Relaxed surfaces of ZnGeBeSnGa4P8 (Pmn21)

Miller indices refer to the conventional cell with roughly a = 7.7 Å, b = 13.3 Å, c = 6.3 Å. A slab's termination, or an adsorbate's site, needn't be the most stable one. Unless it was free, the lattice is the bulk crystal's, which may come from another functional.

A (120) slab (6 Be, 24 Ga, 6 Ge, 48 P, 6 Sn and 6 Zn atoms), relaxed in r2SCAN:
96
Lattice="6.3252 0 0 0 20.2716 0 0 0 28.6309" pbc="T T F"
P 2.176 16.735 7.003
P 2.44 6.385 7.082
P 5.542 18.75 7.403
P 5.548 8.853 7.524
Zn 0.241 6.778 7.636
Be 0.195 16.884 7.703
Ga 3.385 8.268 8.007
Ga 3.354 18.43 7.985
P 2.388 12.894 8.242
P 2.384 2.844 8.29
Ge 3.071 5.015 8.842
P 5.448 5.084 8.8
Sn 3.068 15.24 8.787
Ga 0.227 13.171 8.898
P 5.62 15.294 8.852
Ga 0.213 3.073 8.965
Ge 6.282 9.415 9.631
Sn 6.307 19.515 9.639
P 2.302 9.467 9.669
P 2.491 19.523 9.859
Ga 3.115 1.53 10.11
Ga 3.11 11.633 10.085
P 5.485 11.564 10.145
P 5.488 1.534 10.302
P 2.347 5.808 10.939
Ga 6.295 5.8 10.931
Ga 6.305 16.001 11.057
P 2.349 16.081 11.074
Zn 3.137 8.003 11.333
P 5.506 7.998 11.353
Be 3.134 18.105 11.44
P 5.335 18.091 11.471
P 2.172 2.248 12.154
P 2.346 12.322 12.227
Be 6.302 2.184 12.252
Zn 6.308 12.323 12.252
P 5.504 4.222 12.516
Ga 3.133 4.345 12.605
Ga 3.123 14.525 12.663
P 5.499 14.493 12.679
P 2.346 8.71 13.438
P 2.349 18.709 13.391
Ga 6.298 8.725 13.463
Ga 6.308 18.822 13.479
P 5.662 0.806 13.845
Sn 3.145 0.752 13.898
Ge 3.129 10.862 13.887
P 5.471 10.879 13.878
Sn 6.307 5.078 14.733
Ge 6.292 15.24 14.744
P 2.499 5.024 14.786
P 2.309 15.222 14.753
Ga 3.146 7.28 15.152
P 5.511 7.393 15.24
Ga 3.135 17.377 15.168
P 5.508 17.392 15.193
Ga 6.296 1.485 16.026
P 2.336 11.608 15.952
Ga 6.286 11.577 15.968
P 2.341 1.608 16.115
Be 3.139 3.646 16.379
Zn 3.146 13.779 16.379
P 5.509 13.78 16.404
P 5.335 3.582 16.477
P 2.172 8.011 17.16
Be 6.297 7.997 17.191
P 2.344 18.104 17.278
Zn 6.3 18.099 17.298
P 5.512 10.02 17.557
Ga 3.143 10.101 17.574
Ga 3.132 0.031 17.7
P 5.51 0.022 17.692
P 2.325 4.296 18.329
Ga 6.278 4.3 18.521
P 2.322 14.538 18.485
Ga 6.273 14.469 18.546
P 5.654 6.579 18.772
Sn 3.144 6.587 18.992
P 5.465 16.634 18.962
Ge 3.12 16.687 19
Ga 3.376 2.757 19.666
Ga 3.39 12.931 19.733
P 2.286 0.747 19.831
Ge 6.234 0.815 19.789
P 2.457 10.807 19.779
Sn 6.23 10.861 19.844
P 5.547 2.986 20.341
P 5.551 13.208 20.389
Ga 0.192 7.672 20.646
Ga 0.222 17.834 20.624
Be 3.357 9.218 20.928
Zn 3.404 19.324 20.995
P 2.385 17.248 21.107
P 2.379 7.352 21.228
P 5.603 19.717 21.549
P 5.338 9.366 21.628

A (010) slab (2 Be, 8 Ga, 2 Ge, 16 P, 2 Sn and 2 Zn atoms), relaxed in r2SCAN with the first 16 atoms held:
32
Lattice="6.3252 0 0 0 7.6676 0 0 0 25.3288" pbc="T T F"
Sn 3.173 0 10.446
P 5.69 0 10.367
Be 3.162 3.834 10.467
P 5.359 3.834 10.555
Ga 0.006 1.947 11.571
P 2.375 2.094 11.559
P 2.375 5.574 11.559
Ga 0.006 5.72 11.571
Ga 3.162 1.945 13.78
P 5.534 1.915 13.793
Ga 3.162 5.723 13.78
P 5.534 5.752 13.793
Zn 0.013 0 14.901
P 2.376 0 14.892
P 2.339 3.834 14.889
Ge 6.323 3.834 14.863
P 5.629 1.72 6.989
P 5.629 5.947 6.989
Ga 3.479 1.877 7.599
Ga 3.479 5.79 7.599
P 2.177 0 8.079
Be 6.247 0 8.212
Sn 6.253 3.834 8.176
P 2.473 3.834 8.367
Zn 3.08 3.834 17.144
P 5.498 3.834 17.075
Ge 3.082 0 17.158
P 5.461 0 17.158
Ga 0.322 1.896 17.71
Ga 0.322 5.772 17.71
P 2.474 1.887 18.356
P 2.474 5.78 18.356

A (110) slab (4 Be, 16 Ga, 4 Ge, 32 P, 4 Sn and 4 Zn atoms), relaxed in r2SCAN:
64
Lattice="6.3252 0 0 0 15.3155 0 0 0 25.6548" pbc="T T F"
P 2.474 2.885 7.062
P 2.354 6.721 7.135
P 2.42 10.475 7.07
P 2.222 14.479 7.055
Ga 0.348 2.874 7.701
Ge 0.273 6.708 7.81
Ga 0.268 10.547 7.768
Be 0.268 14.415 7.759
P 5.493 0.901 8.218
Ga 3.057 0.977 8.271
Zn 3.054 4.768 8.297
Ga 3.036 8.609 8.348
Sn 3.07 12.556 8.325
P 5.468 4.799 8.391
P 5.449 8.612 8.361
P 5.628 12.572 8.385
P 2.506 0.88 10.631
Sn 6.318 0.957 10.621
P 2.339 4.816 10.578
P 2.335 8.621 10.622
Ga 6.292 4.805 10.683
Zn 6.297 8.625 10.65
Ga 6.309 12.496 10.694
P 2.347 12.568 10.756
Ga 3.118 2.889 11.718
Ge 3.105 6.697 11.722
P 5.452 6.731 11.714
P 5.486 10.543 11.729
Ga 3.11 10.57 11.735
Be 3.117 14.382 11.719
P 5.314 14.311 11.785
P 5.489 2.956 11.883
P 2.326 14.318 13.772
Be 6.279 2.892 13.936
P 2.151 2.964 13.87
P 2.323 6.732 13.926
Ga 6.272 6.704 13.919
P 2.289 10.543 13.941
Ge 6.268 10.577 13.933
Ga 6.281 14.385 13.937
P 5.509 4.707 14.899
Sn 3.156 1.001 15.033
P 5.669 1.078 15.023
Ga 3.146 4.778 14.96
Zn 3.135 8.649 15.004
P 5.498 8.654 15.032
Ga 3.13 12.47 14.972
P 5.502 12.458 15.076
P 2.465 4.702 17.27
Sn 6.232 4.718 17.329
P 2.286 8.662 17.294
Ga 6.198 8.666 17.307
P 2.305 12.475 17.264
Ga 6.219 0.982 17.384
P 2.33 1.058 17.437
Zn 6.217 12.506 17.358
Ge 3.436 10.567 17.844
Be 3.43 2.859 17.896
Ga 3.43 6.727 17.887
Ga 3.51 14.4 17.953
P 5.516 10.554 18.52
P 5.385 2.795 18.6
P 5.582 6.799 18.585
P 5.637 14.389 18.593

A (100) slab (4 Be, 16 Ga, 4 Ge, 32 P, 4 Sn and 4 Zn atoms), relaxed in r2SCAN with the first 32 atoms held:
64
Lattice="6.3252 0 0 0 13.2579 0 0 0 27.8749" pbc="T T F"
Zn 0.013 1.084 10.974
P 2.376 1.092 10.974
Sn 3.173 5.538 10.974
P 5.69 5.617 10.974
Be 6.324 7.741 10.974
P 2.197 7.828 10.974
Ge 3.161 12.136 10.974
P 5.501 12.163 10.974
P 5.537 8.832 12.714
Ga 3.162 2.204 12.919
P 5.534 2.191 12.889
Ga 0.006 4.413 12.921
Ga 3.169 8.844 12.86
P 2.372 11.067 12.892
Ga 6.325 11.053 12.863
P 2.375 4.426 13.067
P 2.339 1.095 14.808
Ge 6.323 1.122 14.808
P 5.359 5.43 14.808
Be 3.162 5.517 14.808
P 2.527 7.641 14.808
Sn 0.01 7.72 14.808
Zn 3.176 12.174 14.808
P 5.538 12.166 14.808
P 2.375 4.426 16.548
Ga 3.162 2.204 16.696
P 5.534 2.191 16.726
Ga 0.006 4.413 16.694
P 2.372 11.067 16.723
Ga 3.169 8.844 16.755
Ga 6.325 11.053 16.752
P 5.537 8.832 16.901
P 2.33 1.194 6.981
P 5.354 5.342 6.989
P 5.61 12.099 7.004
P 2.577 7.706 7.051
Sn 0.212 7.393 7.515
Zn 3.39 12.468 7.515
Ge 0.229 0.788 7.601
Be 3.376 5.8 7.578
P 2.379 4.409 8.871
Ga 3.125 2.165 8.966
P 5.51 2.227 9.039
Ga 6.321 4.45 8.964
Ga 3.145 8.818 9.047
Ga 6.314 11.081 9.038
P 2.368 11.056 9.056
P 5.514 8.862 9.234
P 2.359 1.07 18.637
P 5.687 5.639 18.634
Sn 3.167 5.516 18.677
P 2.19 7.819 18.671
Be 6.299 7.775 18.709
Ge 3.156 12.122 18.66
P 5.511 12.178 18.679
Zn 6.302 1.147 18.752
Ga 3.449 9.143 20.112
Ga 0.176 10.62 20.1
Ga 3.457 2.431 20.18
Ga 0.175 4.059 20.159
P 5.592 8.612 20.621
P 2.384 11.148 20.634
P 5.598 2.095 20.814
P 2.38 4.394 20.776
